Relaxed surfaces of TiSnO4 (P-421m)

Miller indices refer to the conventional cell with roughly a = 4.7 Å, c = 6.2 Å. A slab's termination, or an adsorbate's site, needn't be the most stable one. Unless it was free, the lattice is the bulk crystal's, which may come from another functional.

A (110) slab (32 O, 8 Sn and 8 Ti atoms), relaxed in r2SCAN+U:
48
Lattice="6.202 0 0 0 6.6059 0 0 0 27.2378" pbc="T T F"
O 3.953 4.954 7.241
O 0.7 4.954 7.277
Ti 5.412 4.954 8.264
Sn 2.326 4.954 8.44
O 2.27 0.434 8.487
O 5.486 0.405 8.489
O 2.27 2.869 8.487
O 5.486 2.898 8.489
Sn 3.89 1.651 8.795
Ti 0.737 1.651 8.862
O 3.895 4.954 9.802
O 0.776 4.954 9.909
O 0.738 1.651 10.648
O 3.908 1.651 10.773
Ti 0.742 4.954 11.715
Sn 3.898 4.954 11.803
O 5.5 3.627 11.912
O 5.5 6.282 11.912
O 2.268 3.683 11.966
O 2.268 6.226 11.966
Sn 2.314 1.651 12.075
Ti 5.443 1.651 12.156
O 0.687 1.651 13.292
O 3.956 1.651 13.331
O 0.687 4.954 13.946
O 3.956 4.954 13.907
Ti 5.443 4.954 15.082
Sn 2.314 4.954 15.163
O 5.5 0.324 15.325
O 2.268 0.38 15.272
O 2.268 2.923 15.272
O 5.5 2.979 15.325
Sn 3.898 1.651 15.434
Ti 0.742 1.651 15.522
O 3.908 4.954 16.464
O 0.738 4.954 16.59
O 0.776 1.651 17.329
O 3.895 1.651 17.436
Ti 0.737 4.954 18.376
Sn 3.89 4.954 18.443
O 5.486 3.708 18.749
O 5.486 6.201 18.749
Sn 2.326 1.651 18.797
O 2.27 3.737 18.751
O 2.27 6.172 18.751
Ti 5.412 1.651 18.974
O 0.7 1.651 19.961
O 3.953 1.651 19.997

A (100) slab (24 O, 6 Sn and 6 Ti atoms), relaxed in r2SCAN+U:
36
Lattice="4.6711 0 0 0 6.202 0 0 0 28.2367" pbc="T T F"
O 4.058 0.713 7.261
O 3.949 3.952 7.32
Ti 4.45 5.431 8.243
Sn 4.618 2.324 8.31
O 1.058 0.755 9.122
O 1.025 3.915 9.051
O 3.275 5.5 9.677
O 3.266 2.276 9.784
Ti 2.221 0.765 10.594
Sn 2.301 3.903 10.608
O 1.384 2.271 11.492
O 1.358 5.506 11.5
O 3.705 0.7 12.039
O 3.726 3.946 12.064
Ti 4.596 5.486 12.944
Sn 4.621 2.31 12.96
O 0.868 3.937 13.821
O 0.91 0.707 13.868
O 3.203 2.265 14.416
O 3.246 5.495 14.369
Ti 2.26 0.716 15.292
Sn 2.286 3.892 15.276
O 1.39 2.256 16.173
O 1.369 5.502 16.198
O 3.694 0.696 16.737
O 3.72 3.931 16.745
Sn 4.636 2.299 17.629
Ti 4.557 5.437 17.643
O 0.931 3.926 18.452
O 0.939 0.702 18.56
O 3.393 5.447 19.115
O 3.36 2.287 19.186
Sn 2.282 3.878 19.927
Ti 2.114 0.771 19.993
O 1.613 2.25 20.917
O 1.722 5.489 20.975
